Relaxed point defects in AsS (Pbcn)

Each is one defect in a periodic cell, named by the atoms that it adds and removes. Nearby atoms may have rearranged, and its site needn't be the most stable one. Unless it was free, the lattice is the bulk crystal's, which may come from another functional.

One As vacancy (As63S64, net moment 1 μB), relaxed in r2SCAN+rVV10:
127
Lattice="7.4808 -10.3428 0 -7.4808 -10.3428 0 0 -20.6857 -18.4633" pbc="T T T"
As -4.764 -32.12 -17.851
As 1.042 -37.285 -17.805
As 2.735 -32.125 -17.848
As 1.02 -26.944 -17.84
S -4.582 -29.881 -17.669
S 2.906 -29.878 -17.671
S 0.845 -24.702 -17.668
S 0.86 -35.04 -17.573
S -2.732 -34.98 -17.483
S -1 -29.819 -17.511
S 6.486 -29.811 -17.513
S -2.729 -24.633 -17.46
As -0.968 -31.943 -16.734
As -2.762 -26.765 -16.713
As 4.728 -26.772 -16.719
As -0.966 -21.596 -16.74
S 0.871 -31.707 -15.391
S -4.596 -26.536 -15.355
S 2.878 -26.533 -15.394
S 0.873 -21.358 -15.394
S -2.726 -31.863 -15.241
S -0.993 -26.695 -15.212
S 6.465 -26.69 -15.209
S -2.722 -21.521 -15.245
As 0.911 -29.545 -14.728
As -4.641 -24.372 -14.696
As 2.835 -24.373 -14.707
As 0.912 -19.197 -14.727
As -0.962 -34.858 -14.614
As -2.781 -29.688 -14.649
As 4.701 -29.691 -14.649
As -0.948 -24.522 -14.625
As 2.783 -29.691 -13.038
As -0.909 -29.54 -12.96
As -6.519 -24.518 -13.011
As 0.966 -24.526 -13.015
As 2.783 -19.344 -13.037
As -0.908 -19.199 -12.959
As -2.819 -24.371 -12.931
As 4.643 -24.376 -12.928
S 1.01 -26.701 -12.421
S -4.754 -21.523 -12.444
S 2.729 -21.52 -12.446
S 1.015 -16.351 -12.423
S -0.87 -31.703 -12.293
S -2.862 -26.532 -12.262
S 4.599 -26.54 -12.263
S -0.867 -21.363 -12.297
As 0.972 -21.608 -10.953
As 2.76 -26.789 -10.923
As -6.511 -21.603 -10.95
As 2.771 -16.431 -10.93
S 1.001 -29.818 -10.178
S -4.743 -24.644 -10.161
S 0.997 -19.48 -10.177
S 2.73 -24.668 -10.13
S -0.848 -24.727 -9.976
S -2.893 -19.538 -10.028
S 4.571 -19.534 -10.021
S -0.856 -14.368 -10.011
As -2.724 -21.78 -9.859
As 4.755 -21.774 -9.851
As -1.038 -26.964 -9.786
As -1.022 -16.608 -9.828
As 1.014 -24.752 -8.561
As -4.756 -19.558 -8.614
As 2.708 -19.568 -8.604
As 1.013 -14.382 -8.597
S 0.824 -26.992 -8.375
S -4.584 -21.8 -8.439
S 2.893 -21.807 -8.434
S 0.849 -16.625 -8.429
S -1.002 -21.875 -8.292
S -1.006 -11.509 -8.28
S -2.72 -16.708 -8.23
S 4.708 -16.687 -8.22
As -2.783 -24.896 -7.46
As -0.961 -19.752 -7.517
As 6.493 -19.723 -7.514
As -2.771 -14.569 -7.475
S 0.871 -19.999 -6.171
S 0.86 -9.596 -6.174
S -4.601 -14.82 -6.12
S 2.833 -14.773 -6.147
S -1.043 -24.994 -5.951
S -2.723 -19.819 -6.026
S 4.749 -19.816 -6.005
S -1.006 -14.639 -6.006
As 0.912 -22.158 -5.492
As -4.626 -16.983 -5.466
As 0.919 -11.763 -5.546
As -2.772 -21.99 -5.422
As 2.67 -16.936 -5.421
As -0.864 -16.826 -5.402
As 6.476 -16.828 -5.377
As -2.784 -11.652 -5.426
S 0.931 -16.494 -3.991
As -0.886 -11.821 -3.762
As -4.694 -11.652 -3.803
As 2.775 -11.657 -3.834
As 0.951 -6.491 -3.779
As -0.908 -22.137 -3.723
As -2.775 -16.971 -3.699
As 4.571 -16.955 -3.682
S 2.733 -19.816 -3.228
S -6.463 -14.655 -3.205
S 2.727 -9.489 -3.221
S -0.865 -19.972 -3.075
S -2.845 -14.805 -3.056
S -0.865 -9.669 -3.063
S 4.538 -14.791 -3.031
As 2.662 -14.635 -1.8
As 0.979 -19.719 -1.741
As -4.696 -14.568 -1.723
As 0.975 -9.401 -1.721
S -6.48 -11.502 -0.956
S 2.774 -16.679 -0.862
S 1.011 -11.521 -0.94
S 2.748 -6.348 -0.94
S -0.763 -16.561 -0.836
S -2.899 -11.46 -0.795
S 4.588 -11.456 -0.805
S -0.853 -6.281 -0.778
As -2.722 -9.219 -0.617
As 4.769 -9.213 -0.618
As -1.041 -4.039 -0.587
As -0.978 -14.344 -0.532

One interstitial Cl atom (As64ClS64, charge -1), loosely relaxed in r2SCAN+rVV10:
129
Lattice="7.4808 -10.3428 0 -7.4808 -10.3428 0 0 0 -18.4633" pbc="T T T"
As -4.901 -11.557 -17.953
As 2.701 -11.419 -17.961
As 1.005 -16.511 -17.915
S -4.608 -9.323 -17.852
As 0.995 -6.345 -17.943
S 0.816 -14.279 -17.741
S 2.937 -9.206 -17.678
S 6.459 -9.164 -17.715
S 0.839 -4.116 -17.69
S -2.774 -14.27 -17.571
S -2.724 -3.95 -17.566
S -1.102 -9.118 -17.496
As 6.451 -11.335 -17.025
As -2.759 -16.39 -16.762
As -1.064 -11.217 -16.717
As -2.809 -6.058 -16.745
S -6.497 -11.551 -16.127
Cl 1.058 -18.533 -15.468
S 2.866 -16.017 -15.415
S 0.818 -11.017 -15.409
S 2.873 -5.854 -15.425
S -1.038 -16.239 -15.259
S -1.042 -6.038 -15.259
S -2.801 -11.156 -15.173
S 5.031 -11.179 -15.135
As -4.64 -14.04 -14.754
As 0.913 -8.861 -14.751
As -0.977 -14.081 -14.655
As 2.863 -13.877 -14.709
As -0.968 -3.858 -14.688
As -2.878 -9.005 -14.507
As 4.855 -9.029 -14.517
As -6.603 -9.759 -13.975
As 2.804 -9.013 -13.055
As 0.955 -3.828 -13.073
As 0.956 -14.111 -13.042
As -2.84 -13.997 -12.956
As 4.683 -13.999 -12.946
As -0.892 -8.85 -12.944
As -4.597 -9.059 -12.658
As -1 -19.184 -12.582
S 1.02 -16.3 -12.485
S 1.025 -6.004 -12.477
S 2.737 -11.174 -12.423
S -2.853 -16.171 -12.303
S -0.861 -11.007 -12.257
S -2.888 -5.831 -12.306
S -4.656 -11.258 -12.052
S 6.606 -11.051 -11.942
As 2.746 -16.41 -10.969
As 2.778 -6.09 -10.98
As 0.983 -11.254 -10.91
As -6.476 -11.305 -10.588
S 2.737 -14.284 -10.171
S 1.021 -9.124 -10.158
S 2.742 -3.965 -10.181
S -0.838 -14.357 -10.019
S -6.425 -9.146 -9.962
S -0.837 -4.023 -10.036
As -1.008 -16.595 -9.859
S -2.837 -9.194 -9.869
S 4.56 -9.21 -9.947
As -1.02 -6.263 -9.884
As -2.692 -11.443 -9.797
As 4.729 -11.449 -9.816
As 1.027 -14.381 -8.594
As 1.025 -4.058 -8.61
As 2.693 -9.244 -8.516
S 0.841 -6.299 -8.458
S 0.846 -16.625 -8.428
S 2.847 -11.477 -8.367
As -4.671 -9.232 -8.39
S -2.74 -16.691 -8.297
S -4.523 -11.483 -8.311
S -2.739 -6.351 -8.309
S -0.948 -11.527 -8.228
S 6.443 -11.542 -8.218
As -2.77 -14.56 -7.535
As -0.921 -9.383 -7.526
As 6.494 -9.39 -7.518
As -2.77 -4.22 -7.543
S 2.871 -14.81 -6.198
S -6.626 -9.635 -6.157
S 0.9 -9.626 -6.159
S 2.862 -4.464 -6.197
S -1.023 -14.637 -6.034
S -2.686 -9.46 -6.012
S 4.732 -9.47 -6.021
S -1.014 -4.302 -6.049
As 0.915 -11.794 -5.514
As -4.654 -6.628 -5.52
As 2.828 -6.628 -5.528
As -0.967 -6.477 -5.45
As 0.918 -1.461 -5.504
As -0.965 -16.813 -5.446
As 4.669 -11.651 -5.444
As -2.749 -11.636 -5.421
As 0.95 -16.802 -3.832
As -4.671 -11.634 -3.813
As 2.767 -11.631 -3.82
As 0.949 -6.469 -3.839
As -0.932 -1.442 -3.761
As -0.892 -11.746 -3.719
As -2.833 -6.609 -3.747
As 4.646 -6.613 -3.749
S 1.003 -14.617 -3.278
S -4.764 -9.449 -3.285
S 2.721 -9.443 -3.273
S 0.996 -4.295 -3.256
S -0.814 -9.555 -3.184
S -2.895 -14.786 -3.105
S 6.586 -9.614 -3.133
S -2.876 -4.435 -3.122
As 2.762 -14.52 -1.784
As -6.521 -9.409 -1.764
As 0.963 -9.339 -1.776
As 2.747 -4.216 -1.745
S -6.527 -11.587 -1.168
S -2.768 -11.532 -1.055
S 2.728 -16.644 -1.012
S 0.937 -11.464 -0.999
S 4.485 -11.441 -0.994
S 2.734 -6.366 -1.028
S -0.861 -16.585 -0.84
As 4.728 -9.201 -0.753
S -0.891 -6.32 -0.846
As -1.068 -14.335 -0.677
As -2.739 -9.357 -0.749
As -1.009 -4.068 -0.655

One interstitial Cl atom (As64ClS64, charge +1), loosely relaxed in r2SCAN+rVV10:
129
Lattice="7.4808 -10.3428 0 -7.4808 -10.3428 0 0 0 -18.4633" pbc="T T T"
As 1.01 -16.689 -17.885
As -4.744 -11.486 -17.858
S 0.894 -14.433 -17.796
As 2.742 -11.455 -17.822
As 1.032 -6.348 -17.801
S -2.638 -14.388 -17.657
S -4.565 -9.249 -17.697
S 2.915 -9.215 -17.711
S 6.502 -9.145 -17.588
S 0.933 -4.094 -17.569
S -2.758 -4.017 -17.629
S -0.997 -9.178 -17.546
As -2.632 -16.528 -16.898
As 6.5 -11.264 -16.789
As -2.806 -6.152 -16.836
As -0.958 -11.29 -16.744
S 3.094 -5.944 -15.468
As -0.342 -3.898 -15.547
S -0.904 -16.396 -15.352
S 2.884 -16.262 -15.411
S -6.623 -11.037 -15.422
S 0.888 -11.02 -15.411
S -0.995 -6.025 -15.385
S 4.76 -11.165 -15.296
S -2.707 -11.166 -15.238
As -4.26 -14.099 -14.936
As 0.946 -19.203 -14.8
As 0.922 -8.844 -14.777
As -0.925 -14.234 -14.702
As 2.729 -14.114 -14.747
As -2.766 -8.991 -14.657
As 4.701 -8.979 -14.74
As 1.24 -3.778 -13.523
Cl -1.524 -3.332 -13.181
As -0.896 -19.047 -13.065
As -4.7 -8.987 -13.06
As 2.803 -8.964 -13.1
As 0.875 -14.209 -13.035
As -2.716 -14.056 -12.987
As -0.883 -8.834 -12.981
S 1.068 -5.903 -12.732
As 3.892 -14.057 -12.559
S -4.765 -11.158 -12.459
S 2.75 -11.131 -12.478
S 0.878 -16.364 -12.351
S -2.827 -16.19 -12.253
S -0.853 -10.99 -12.311
S 6.594 -10.807 -12.274
S -3.145 -5.874 -12.11
As 2.683 -6.03 -11.107
As -6.54 -11.202 -10.981
As 0.989 -11.246 -10.97
As 2.538 -16.508 -10.733
S 2.647 -3.931 -10.261
S 1.005 -9.123 -10.197
S -6.474 -9.114 -10.126
S -2.901 -9.199 -10.011
S 4.567 -9.177 -10.02
S -0.889 -4.07 -9.972
S -0.914 -14.407 -9.853
S 2.575 -14.392 -9.896
As -2.736 -11.443 -9.864
As 4.754 -11.416 -9.874
As -1.067 -6.306 -9.78
As -1.115 -16.648 -9.703
As -4.752 -9.238 -8.574
As 2.703 -9.226 -8.607
As 0.992 -4.066 -8.621
S -4.601 -11.488 -8.458
S 2.884 -11.471 -8.469
S 0.83 -6.313 -8.424
As 0.869 -14.453 -8.342
S -1.008 -11.546 -8.296
S 6.461 -11.534 -8.291
S 0.707 -16.704 -8.221
S -2.767 -6.403 -8.2
S 4.61 -6.372 -8.198
As -0.97 -9.426 -7.506
As 6.494 -9.415 -7.502
As -2.862 -14.584 -7.428
As -2.775 -4.257 -7.45
S -6.62 -9.655 -6.164
S 0.865 -9.683 -6.158
S 2.795 -4.508 -6.076
S 2.901 -14.838 -6.046
S -2.727 -9.518 -6.007
S 4.738 -9.506 -6.003
S -1.009 -4.349 -5.966
S -1.097 -14.672 -5.918
As 0.915 -11.844 -5.504
As 0.907 -1.48 -5.523
As -0.993 -16.859 -5.368
As -2.777 -11.697 -5.438
As 4.698 -11.683 -5.433
As -4.604 -6.656 -5.383
As 2.808 -6.676 -5.45
As -0.948 -6.53 -5.392
As 0.951 -16.874 -3.754
As -4.695 -11.705 -3.831
As 2.789 -11.711 -3.814
As 0.945 -6.564 -3.767
As -0.91 -11.864 -3.74
As 4.621 -6.696 -3.671
As -0.908 -1.508 -3.744
As -2.753 -6.705 -3.634
S 1.066 -14.685 -3.196
S -4.747 -9.534 -3.228
S 2.725 -9.538 -3.219
S 0.976 -4.379 -3.18
S -0.864 -9.709 -3.059
S 6.622 -9.691 -3.069
S -2.913 -14.858 -3.041
S -2.79 -4.523 -2.932
As -6.495 -9.459 -1.722
As 0.978 -9.457 -1.714
As 2.742 -4.263 -1.701
As 2.72 -14.593 -1.6
S 2.758 -16.764 -0.973
S -6.472 -11.588 -0.959
S -0.794 -16.714 -0.906
S 1.011 -11.58 -0.931
S 2.713 -6.393 -0.906
As -1.191 -4.207 -0.887
As -0.97 -14.461 -0.791
S -2.882 -11.531 -0.813
S 4.587 -11.509 -0.81
S -0.841 -6.413 -0.767
As -2.705 -9.291 -0.666
As 4.773 -9.265 -0.688

One interstitial Cl atom (As64ClS64, atomic moments summing to 0.6 μB), relaxed in r2SCAN+rVV10:
129
Lattice="7.4808 -10.3428 0 -7.4808 -10.3428 0 0 0 -18.4633" pbc="T T T"
As -4.735 -11.491 -18
As 1.019 -16.489 -17.944
As 2.689 -11.407 -17.909
As 1.002 -6.263 -17.905
S 0.818 -14.262 -17.767
S -4.56 -9.253 -17.8
S 2.902 -9.174 -17.691
S 0.843 -4.021 -17.717
S -2.766 -14.251 -17.593
S 6.456 -9.155 -17.617
S -2.712 -3.906 -17.594
S -1.052 -9.105 -17.505
As 6.431 -11.311 -16.906
As -2.773 -16.369 -16.788
As -2.793 -6.013 -16.779
As -1.015 -11.228 -16.735
S -6.593 -11.403 -15.744
Cl 1.119 -18.418 -15.461
S 2.888 -15.982 -15.449
S 0.848 -11.015 -15.42
S 2.859 -5.837 -15.449
S -1.061 -16.244 -15.283
S -1.037 -6.023 -15.284
S -2.754 -11.184 -15.208
S 4.808 -11.208 -15.242
As -4.645 -14.039 -14.733
As 2.857 -13.868 -14.677
As 0.906 -8.872 -14.712
As -0.974 -3.859 -14.661
As -0.983 -14.097 -14.645
As 4.747 -9.064 -14.565
As -2.809 -9.039 -14.523
As -6.571 -9.7 -14.067
As 0.952 -3.852 -13.057
As 0.947 -14.147 -13.028
As 2.778 -9.047 -13.027
As -2.838 -14.038 -12.942
As 4.674 -14.031 -12.919
As -0.878 -8.88 -12.914
As -4.502 -9.164 -12.69
As 6.39 -8.974 -12.666
S 1.009 -16.334 -12.467
S 1.022 -6.028 -12.473
S 2.727 -11.215 -12.409
S -2.859 -16.214 -12.303
S -2.898 -5.867 -12.303
S -0.861 -11.046 -12.249
S -4.639 -11.352 -12.112
S 6.592 -11.166 -12.04
As 2.739 -16.431 -10.96
As 2.773 -6.12 -10.97
As 0.978 -11.293 -10.895
As -6.485 -11.342 -10.662
S 2.737 -14.31 -10.164
S 1.01 -9.156 -10.153
S 2.742 -3.994 -10.181
S -6.452 -9.181 -10.051
S -0.843 -14.379 -10.02
S 4.576 -9.236 -9.986
S -0.841 -4.044 -10.039
As -1.012 -16.617 -9.854
S -2.862 -9.223 -9.944
As -1.026 -6.284 -9.873
As -2.691 -11.471 -9.798
As 4.727 -11.478 -9.806
As 1.019 -14.4 -8.592
As 1.019 -4.079 -8.61
As -4.707 -9.244 -8.471
As 2.704 -9.245 -8.547
S 0.838 -16.643 -8.419
S 2.859 -11.478 -8.363
S 0.836 -6.317 -8.447
S -2.742 -16.704 -8.293
S -4.548 -11.491 -8.342
S -2.744 -6.361 -8.3
S -0.96 -11.532 -8.214
S 6.458 -11.549 -8.229
As -2.773 -14.57 -7.54
As -0.942 -9.388 -7.512
As 6.498 -9.398 -7.514
As -2.769 -4.226 -7.546
S 2.872 -14.802 -6.198
S -6.614 -9.627 -6.166
S 2.861 -4.463 -6.198
S 0.889 -9.606 -6.148
S -1.009 -4.301 -6.055
S -1.023 -14.636 -6.04
S -2.714 -9.46 -6.017
S 4.743 -9.468 -6.014
As 0.928 -11.78 -5.52
As -4.654 -6.619 -5.524
As 2.826 -6.625 -5.53
As -0.962 -6.473 -5.452
As 0.914 -1.453 -5.51
As -0.962 -16.811 -5.446
As -2.769 -11.642 -5.437
As 4.687 -11.647 -5.429
As 0.954 -16.792 -3.834
As -0.894 -11.765 -3.752
As -4.687 -11.629 -3.826
As 2.779 -11.623 -3.815
As -2.832 -6.594 -3.756
As 4.645 -6.607 -3.756
As 0.952 -6.464 -3.841
As -0.914 -1.434 -3.746
S 1.006 -14.603 -3.294
S -4.758 -9.445 -3.269
S 2.724 -9.439 -3.251
S 1.001 -4.284 -3.274
S -2.888 -14.778 -3.122
S -0.852 -9.589 -3.14
S 6.605 -9.608 -3.109
S -2.864 -4.415 -3.143
As 2.773 -14.496 -1.81
As -6.51 -9.374 -1.758
As 0.96 -9.34 -1.768
As 2.753 -4.201 -1.77
S -6.483 -11.533 -1.072
S 2.74 -16.619 -1.033
S -2.838 -11.461 -0.953
S 0.956 -11.465 -0.989
S 2.728 -6.332 -1.008
S -0.852 -16.574 -0.865
S 4.515 -11.437 -0.904
S -0.866 -6.268 -0.846
As -1.058 -14.33 -0.709
As -2.703 -9.228 -0.705
As 4.739 -9.197 -0.692
As -1.002 -4.02 -0.693

One interstitial F atom (As64FS64, charge -1), loosely relaxed in r2SCAN+rVV10:
129
Lattice="7.4808 -10.3428 0 -7.4808 -10.3428 0 0 0 -18.4633" pbc="T T T"
As -4.655 -11.535 -17.985
As 2.597 -11.38 -17.941
S -4.448 -9.321 -17.785
As 1.033 -6.232 -17.823
S 0.764 -13.775 -17.746
S 2.838 -9.139 -17.729
As 1.027 -16.334 -17.595
S 6.367 -9.207 -17.593
S 0.847 -3.995 -17.638
S -0.989 -9.097 -17.499
S -2.757 -14.25 -17.433
S -2.749 -3.952 -17.446
F 1.066 -18.109 -17.215
As -2.741 -16.401 -16.784
As 6.448 -11.296 -16.76
As -0.998 -11.228 -16.74
As -2.766 -6.106 -16.729
S -6.645 -11.002 -15.46
S 0.853 -11.027 -15.4
S 2.893 -5.873 -15.39
S -0.976 -16.335 -15.263
S 2.911 -16.226 -15.322
S -2.747 -11.182 -15.215
S 4.711 -11.212 -15.249
S -0.998 -6.03 -15.233
As -4.663 -14.063 -14.714
As 2.824 -14.056 -14.701
As 0.89 -8.871 -14.733
As 0.857 -19.224 -14.642
As -0.955 -14.169 -14.643
As -2.835 -9.023 -14.613
As 4.692 -9.042 -14.635
As -0.959 -3.862 -14.622
As 0.95 -14.215 -13.015
As -4.738 -9.064 -12.978
As 2.764 -9.037 -13.042
As 0.955 -3.875 -13.008
As -0.959 -19.294 -12.889
As -2.838 -14.055 -12.947
As 4.651 -14.056 -12.924
As -0.93 -8.881 -12.947
S 2.714 -11.215 -12.455
S 1.01 -16.4 -12.437
S -4.773 -11.248 -12.422
S 1.01 -6.058 -12.429
S -2.867 -16.224 -12.288
S -0.88 -11.052 -12.298
S 6.588 -11.122 -12.263
S -2.869 -5.883 -12.273
As 0.962 -11.309 -10.958
As 2.764 -16.491 -10.942
As -6.524 -11.351 -10.921
As 2.771 -6.146 -10.948
S 2.733 -14.365 -10.157
S -6.5 -9.212 -10.165
S 1.002 -9.18 -10.184
S 2.736 -4.027 -10.147
S -0.842 -14.433 -10.008
S -2.915 -9.25 -10.032
S 4.58 -9.259 -10.022
S -0.85 -4.089 -9.991
As -2.741 -11.491 -9.887
As 4.746 -11.498 -9.851
As -1.022 -16.673 -9.824
As -1.038 -6.326 -9.812
As 1.017 -14.451 -8.586
As -4.772 -9.289 -8.596
As 2.713 -9.278 -8.6
As 1.015 -4.116 -8.576
S -4.596 -11.532 -8.453
S 0.841 -16.693 -8.41
S 2.877 -11.519 -8.433
S 0.829 -6.356 -8.402
S -1.016 -11.573 -8.319
S 6.467 -11.583 -8.282
S -2.736 -16.75 -8.25
S -2.759 -6.407 -8.242
As -0.987 -9.433 -7.58
As -2.761 -14.611 -7.498
As 6.507 -9.441 -7.543
As -2.791 -4.272 -7.477
S -6.616 -9.678 -6.195
S 0.86 -9.666 -6.243
S 2.869 -4.503 -6.17
S 2.853 -14.858 -6.13
S -2.748 -9.502 -6.089
S -1.009 -14.675 -5.999
S 4.755 -9.5 -6.048
S -1.032 -4.333 -5.993
As 0.915 -11.824 -5.555
As -2.794 -11.669 -5.462
As 2.818 -6.658 -5.475
As 0.903 -1.489 -5.497
As -0.951 -16.84 -5.36
As 4.7 -11.668 -5.425
As -4.663 -6.662 -5.395
As -0.979 -6.498 -5.359
As -0.905 -11.775 -3.786
As -4.691 -11.644 -3.825
As 2.765 -11.63 -3.833
As 0.955 -6.451 -3.775
As 0.938 -16.801 -3.709
As 4.639 -6.614 -3.693
As -0.916 -1.454 -3.719
As -2.833 -6.602 -3.632
S 2.734 -9.428 -3.338
S -0.857 -9.585 -3.215
S -4.747 -9.466 -3.243
S 1.006 -4.275 -3.204
S -2.887 -14.785 -3.106
S 1.005 -14.626 -3.147
S 6.628 -9.634 -3.067
S -2.889 -4.438 -3.005
As 0.974 -9.28 -1.859
As -6.484 -9.399 -1.7
As 2.791 -4.193 -1.729
As 2.75 -14.548 -1.61
S 0.911 -11.389 -1.063
S -6.448 -11.557 -1.009
S -2.792 -11.521 -0.935
S 4.479 -11.473 -0.884
S 2.75 -6.311 -0.943
S 2.701 -16.651 -0.834
S -0.848 -6.257 -0.757
As -2.627 -9.27 -0.695
As 4.694 -9.237 -0.68
S -0.789 -16.558 -0.591
As -0.995 -14.277 -0.565
As -1.037 -4.02 -0.566

One interstitial F atom (As64FS64, charge +1), loosely relaxed in r2SCAN+rVV10:
129
Lattice="7.4808 -10.3428 0 -7.4808 -10.3428 0 0 0 -18.4633" pbc="T T T"
As 0.994 -16.671 -17.871
As -4.758 -11.465 -17.855
S 0.886 -14.414 -17.772
As 2.72 -11.443 -17.818
As 1.018 -6.297 -17.772
S -4.579 -9.228 -17.677
S 2.902 -9.205 -17.675
S -2.66 -14.351 -17.587
S -2.792 -4.004 -17.621
S -1.005 -9.16 -17.52
S 6.482 -9.139 -17.544
S 0.901 -4.054 -17.483
As -2.658 -16.495 -16.835
As 6.499 -11.271 -16.783
As -2.847 -6.136 -16.808
As -0.971 -11.283 -16.743
As -0.405 -3.884 -15.492
S 2.879 -16.216 -15.36
S -6.608 -11.043 -15.44
S 0.873 -11.032 -15.405
S -1.02 -6.024 -15.373
S 3.058 -5.931 -15.418
S -0.907 -16.384 -15.322
S 4.762 -11.213 -15.275
S -2.721 -11.185 -15.242
As -4.355 -14.086 -14.848
As 0.914 -19.233 -14.736
As -0.893 -14.217 -14.685
As 2.81 -14.065 -14.655
As 4.701 -9.039 -14.681
As 0.916 -8.866 -14.747
As -2.781 -9.018 -14.638
As 1.114 -3.818 -13.44
F -1.659 -3.627 -13.439
As 2.79 -9.018 -13.061
As -0.92 -19.231 -12.973
As 0.919 -14.229 -13.003
As -2.712 -14.073 -12.97
As -4.708 -9.033 -13.028
As -0.897 -8.86 -12.959
S 1.055 -5.963 -12.688
As 4.237 -14.053 -12.575
S -4.756 -11.213 -12.454
S 2.712 -11.184 -12.452
S 0.952 -16.4 -12.391
S -2.815 -16.227 -12.274
S -0.875 -11.019 -12.298
S 6.602 -11.049 -12.313
S -3.008 -5.911 -12.166
As 2.711 -6.073 -11.097
As -6.529 -11.295 -10.969
As 0.959 -11.271 -10.943
As 2.632 -16.522 -10.808
S 2.696 -3.959 -10.281
S -6.507 -9.175 -10.176
S 0.998 -9.142 -10.187
S -0.862 -4.071 -10.069
S 2.642 -14.381 -10.044
S -2.913 -9.215 -10.022
S 4.575 -9.217 -10.022
S -0.89 -14.416 -9.934
As -2.735 -11.456 -9.86
As -1.092 -16.659 -9.771
As 4.752 -11.455 -9.841
As -1.052 -6.304 -9.827
As 1.008 -4.061 -8.685
As -4.782 -9.26 -8.612
As 2.706 -9.243 -8.608
As 0.918 -14.447 -8.471
S 0.836 -6.298 -8.454
S -4.598 -11.499 -8.448
S 2.876 -11.486 -8.441
S 0.765 -16.689 -8.319
S -1.013 -11.546 -8.287
S 6.467 -11.55 -8.271
S -2.824 -16.718 -8.237
S -2.751 -6.39 -8.239
As -2.828 -14.582 -7.473
As -0.982 -9.418 -7.518
As 6.5 -9.419 -7.511
As -2.761 -4.254 -7.474
S 0.859 -9.659 -6.172
S -6.617 -9.648 -6.167
S 2.907 -14.825 -6.084
S 2.824 -4.487 -6.126
S -1.063 -14.656 -5.97
S -2.739 -9.497 -6.019
S 4.741 -9.49 -6.016
S -1.002 -4.332 -5.988
As 0.909 -11.821 -5.51
As 2.821 -6.652 -5.477
As 0.906 -1.47 -5.51
As -0.968 -16.831 -5.383
As -2.787 -11.671 -5.433
As 4.695 -11.665 -5.431
As -4.601 -6.641 -5.404
As -0.941 -6.508 -5.399
As 0.965 -16.838 -3.76
As -4.701 -11.668 -3.816
As 2.78 -11.672 -3.818
As 0.962 -6.53 -3.787
As -0.913 -11.824 -3.741
As 4.63 -6.649 -3.69
As -0.916 -1.474 -3.736
As -2.754 -6.673 -3.642
S 1.046 -14.647 -3.203
S -4.755 -9.496 -3.219
S 2.724 -9.501 -3.217
S 0.984 -4.346 -3.198
S -0.871 -9.668 -3.061
S 6.608 -9.657 -3.063
S -2.903 -14.816 -3.034
S -2.795 -4.496 -2.912
As -6.508 -9.428 -1.718
As 0.971 -9.427 -1.718
As 2.736 -4.228 -1.709
As 2.682 -14.566 -1.591
S 2.729 -16.737 -0.973
S -6.487 -11.557 -0.956
S -0.821 -16.678 -0.872
S 0.999 -11.551 -0.934
S 2.695 -6.342 -0.879
As -1.232 -4.183 -0.873
S -2.894 -11.496 -0.81
S 4.573 -11.483 -0.797
S -0.847 -6.383 -0.755
As -1.002 -14.426 -0.733
As -2.716 -9.258 -0.635
As 4.759 -9.241 -0.646
